Relaxed crystal structures

LiFeP3O9 (P1), relaxed in r2SCAN+U:
{"group": "P1", "cell": {"a": 6.303, "b": 6.349, "c": 6.377, "alpha": 107.05, "beta": 108.35, "gamma": 106.79}, "sites": [["Li", "1a", 0, 0, 0], ["Fe", "1a", 0.3707, 0.3636, 0.3714], ["P", "1a", 0.3075, 0.8634, 0.4429], ["P", "1a", 0.4316, 0.3029, 0.8624], ["P", "1a", 0.8648, 0.4384, 0.302], ["O", "1a", 0.0695, 0.7092, 0.4667], ["O", "1a", 0.2236, 0.972, 0.2717], ["O", "1a", 0.2683, 0.2246, 0.9768], ["O", "1a", 0.3734, 0.4338, 0.7094], ["O", "1a", 0.4493, 0.7188, 0.4017], ["O", "1a", 0.4647, 0.0703, 0.7151], ["O", "1a", 0.7079, 0.4681, 0.0676], ["O", "1a", 0.7136, 0.3808, 0.4321], ["O", "1a", 0.9799, 0.2737, 0.2227]]}

ZnMnFe4O8 (Cm), relaxed in r2SCAN+U:
{"group": "Cm", "cell": {"a": 10.478, "b": 5.929, "c": 5.914, "beta": 124.13}, "sites": [["Zn", "2a", 0, 0, 0], ["Mn", "2a", 0.377, 0, 0.1227], ["Fe", "2a", 0.3768, 0, 0.623], ["Fe", "2a", 0.7566, 0, 0.2577], ["Fe", "4b", 0.1268, 0.2508, 0.625], ["O", "2a", 0.1223, 0, 0.8455], ["O", "2a", 0.1409, 0, 0.4024], ["O", "2a", 0.611, 0, 0.844], ["O", "2a", 0.6284, 0, 0.3983], ["O", "4b", 0.3641, 0.228, 0.8678], ["O", "4b", 0.3895, 0.2258, 0.3768]]}

CoFe4GeO8 (Imm2), relaxed in r2SCAN+U:
{"group": "Imm2", "cell": {"a": 6.002, "b": 5.91, "c": 8.487}, "sites": [["Ge", "2a", 0, 0, 0.002], ["Co", "2b", 0, 0.5, 0.7628], ["Fe", "4d", 0, 0.2459, 0.3822], ["Fe", "4c", 0.2398, 0, 0.6268], ["O", "4d", 0, 0.2486, 0.1256], ["O", "4c", 0.2429, 0, 0.8802], ["O", "4d", 0, 0.2298, 0.6313], ["O", "4c", 0.2401, 0, 0.3972]]}

CoFe4AlO8 (R3m), relaxed in r2SCAN+U:
{"group": "R3m", "cell": {"a": 5.952, "c": 14.38}, "sites": [["Fe", "3a", 0, 0, 0], ["Co", "3a", 0, 0, 0.3807], ["Al", "3a", 0, 0, 0.6249], ["Fe", "9b", 0.8356, 0.1644, 0.1684], ["O", "3a", 0, 0, 0.2444], ["O", "3a", 0, 0, 0.7529], ["O", "9b", 0.156, 0.844, 0.0917], ["O", "9b", 0.8315, 0.1685, 0.9159]]}

Co2Fe3AlO8 (R3m), relaxed in r2SCAN+U:
{"group": "R3m", "cell": {"a": 5.932, "c": 14.384}, "sites": [["Co", "3a", 0, 0, 0], ["Co", "3a", 0, 0, 0.3786], ["Fe", "9b", 0.1643, 0.8357, 0.2121], ["Al", "3a", 0, 0, 0.7559], ["O", "3a", 0, 0, 0.1359], ["O", "3a", 0, 0, 0.628], ["O", "9b", 0.1671, 0.8329, 0.4649], ["O", "9b", 0.1777, 0.8223, 0.9552]]}

CuZnFe4O8 (Cm), relaxed in r2SCAN+U:
{"group": "Cm", "cell": {"a": 10.197, "b": 6.02, "c": 6.006, "beta": 125.45}, "sites": [["Cu", "2a", 0.991, 0, 0.973], ["Fe", "2a", 0.371, 0, 0.111], ["Fe", "2a", 0.3709, 0, 0.6102], ["Zn", "2a", 0.7464, 0, 0.2349], ["Fe", "4b", 0.1216, 0.2495, 0.6106], ["O", "2a", 0.1255, 0, 0.8481], ["O", "2a", 0.1288, 0, 0.3958], ["O", "2a", 0.6146, 0, 0.8321], ["O", "2a", 0.6133, 0, 0.3759], ["O", "4b", 0.3657, 0.2259, 0.8567], ["O", "4b", 0.3791, 0.2272, 0.3684]]}

Co2Fe3AlO8 (R3m), relaxed in PBE+U:
{"group": "R3m", "cell": {"a": 5.996, "c": 14.535}, "sites": [["Co", "3a", 0, 0, 0], ["Co", "3a", 0, 0, 0.3786], ["Fe", "9b", 0.1643, 0.8357, 0.2122], ["Al", "3a", 0, 0, 0.7561], ["O", "3a", 0, 0, 0.1357], ["O", "3a", 0, 0, 0.6284], ["O", "9b", 0.1673, 0.8327, 0.4649], ["O", "9b", 0.1774, 0.8226, 0.9554]]}
